Relaxed crystal structures

CsNb3S6 (P63/mcm), relaxed in r2SCAN:
{"group": "P6_3/mcm", "cell": {"a": 5.838, "c": 17.9}, "sites": [["Cs", "2b", 0, 0, 0], ["Nb", "2a", 0, 0, 0.25], ["Nb", "4c", "1/3", "2/3", 0.25], ["S", "12k", 0.3344, 0, 0.1637]]}

PbNbSe3 (Pma2), relaxed in r2SCAN:
{"group": "Pma2", "cell": {"a": 6.711, "b": 12.952, "c": 6.104}, "sites": [["Nb", "2a", 0, 0, 0], ["Nb", "2c", 0.25, 0.0003, 0.4973], ["Se", "4d", 0, 0.1305, 0.3281], ["Se", "2c", 0.25, 0.1291, 0.8287], ["Se", "2c", 0.25, 0.8713, 0.8283], ["Pb", "2c", 0.25, 0.3891, 0.0785], ["Pb", "2c", 0.25, 0.6115, 0.5753], ["Se", "2c", 0.25, 0.3964, 0.5773], ["Se", "2c", 0.25, 0.6043, 0.0761]]}

BaNbS3 (Pma2), relaxed in r2SCAN:
{"group": "Pma2", "cell": {"a": 6.576, "b": 12.601, "c": 5.98}, "sites": [["Nb", "2a", 0, 0, 0], ["Nb", "2c", 0.25, -0.0001, 0.49], ["S", "4d", 0.0009, 0.1244, 0.3259], ["S", "2c", 0.25, 0.1213, 0.824], ["S", "2c", 0.25, 0.8789, 0.8256], ["Ba", "2c", 0.25, 0.3602, 0.0739], ["Ba", "2c", 0.25, 0.6411, 0.5676], ["S", "2c", 0.25, 0.394, 0.5733], ["S", "2c", 0.25, 0.607, 0.0688]]}

NbPb7Se2 (P3m1), relaxed in r2SCAN:
{"group": "P3m1", "cell": {"a": 3.496, "c": 26.97}, "sites": [["Nb", "1b", "1/3", "2/3", 0], ["Se", "1a", 0, 0, 0.061], ["Se", "1a", 0, 0, 0.9391], ["Pb", "1a", 0, 0, 0.1739], ["Pb", "1b", "1/3", "2/3", 0.285], ["Pb", "1c", "2/3", "1/3", 0.3912], ["Pb", "1a", 0, 0, 0.5003], ["Pb", "1b", "1/3", "2/3", 0.6082], ["Pb", "1c", "2/3", "1/3", 0.7155], ["Pb", "1a", 0, 0, 0.8259]]}

Nb2Pb15Se3 (P-6m2), relaxed in r2SCAN:
{"group": "P-6m2", "cell": {"a": 3.491, "c": 54.103}, "sites": [["Se", "1a", 0, 0, 0], ["Nb", "2h", "1/3", "2/3", 0.0318], ["Se", "2g", 0, 0, 0.0622], ["Pb", "2g", 0, 0, 0.1231], ["Pb", "2h", "1/3", "2/3", 0.1762], ["Pb", "2i", "2/3", "1/3", 0.2298], ["Pb", "2g", 0, 0, 0.2837], ["Pb", "2h", "1/3", "2/3", 0.3377], ["Pb", "2i", "2/3", "1/3", 0.392], ["Pb", "2g", 0, 0, 0.4456], ["Pb", "1d", "1/3", "2/3", 0.5]]}

NbPb8Se (P-3m1), relaxed in r2SCAN:
{"group": "P-3m1", "cell": {"a": 3.478, "c": 55.693}, "sites": [["Nb", "2d", "1/3", "2/3", 0.0192], ["Se", "2c", 0, 0, 0.0489], ["Pb", "2c", 0, 0, 0.1068], ["Pb", "2d", "1/3", "2/3", 0.1586], ["Pb", "2d", "2/3", "1/3", 0.2107], ["Pb", "2c", 0, 0, 0.2635], ["Pb", "2d", "1/3", "2/3", 0.3157], ["Pb", "2d", "2/3", "1/3", 0.3688], ["Pb", "2c", 0, 0, 0.4207], ["Pb", "2d", "1/3", "2/3", 0.4741]]}
